Relaxed crystal structures

Er3NiGaS7 (P63), relaxed in r2SCAN+rVV10:
{"group": "P6_3", "cell": {"a": 9.429, "c": 6.093}, "sites": [["Er", "6c", 0.1578, 0.3765, 0], ["Ni", "2a", 0, 0, 0.3332], ["Ga", "2b", "1/3", "2/3", 0.4273], ["S", "2b", "1/3", "2/3", 0.7938], ["S", "6c", 0.0851, 0.5644, 0.2683], ["S", "6c", 0.1034, 0.2349, 0.5925]]}

Hg2Ni2OF6 (Fd-3m), relaxed in r2SCAN+rVV10:
{"group": "Fd-3m", "origin": 2, "cell": {"a": 10.301}, "sites": [["Hg", "16c", 0, 0, 0], ["Ni", "16d", 0.5, 0.5, 0.5], ["O", "8a", 0.125, 0.125, 0.125], ["F", "48f", 0.4268, 0.125, 0.125]]}

Tl3UF7 (Cm), relaxed in r2SCAN+rVV10:
{"group": "Cm", "cell": {"a": 8.117, "b": 8.415, "c": 6.858, "beta": 114.89}, "sites": [["Tl", "2a", 0, 0, 0], ["Tl", "4b", 0.0341, 0.239, 0.4688], ["U", "2a", 0.4782, 0, 0.9373], ["F", "2a", 0.1651, 0, 0.7606], ["F", "2a", 0.3834, 0, 0.1942], ["F", "2a", 0.6131, 0, 0.7139], ["F", "4b", 0.1778, 0.3277, 0.1454], ["F", "4b", 0.3897, 0.2354, 0.7545]]}

BaGdCl5 (C2/c), relaxed in r2SCAN+rVV10:
{"group": "C2/c", "cell": {"a": 5.503, "b": 19.169, "c": 6.802, "beta": 92.89}, "sites": [["Ba", "4e", 0, 0.1721, 0.25], ["Gd", "4e", 0, 0.4224, 0.25], ["Cl", "4e", 0, 0.8711, 0.25], ["Cl", "8f", 0.0074, 0.3108, 0.9959], ["Cl", "8f", 0.2453, 0.4678, 0.598]]}

SrCo2F6 (P-31m), relaxed in r2SCAN+rVV10:
{"group": "P-31m", "cell": {"a": 5.327, "c": 5.15}, "sites": [["Sr", "1a", 0, 0, 0], ["Co", "2d", "1/3", "2/3", 0.5], ["F", "6k", 0.3587, 0, 0.2872]]}

CoAl2O4 (Fd-3m), relaxed in r2SCAN+rVV10:
{"group": "Fd-3m", "origin": 2, "cell": {"a": 8.078}, "sites": [["Co", "8a", 0.125, 0.125, 0.125], ["Al", "16d", 0.5, 0.5, 0.5], ["O", "32e", 0.2644, 0.2644, 0.2644]]}
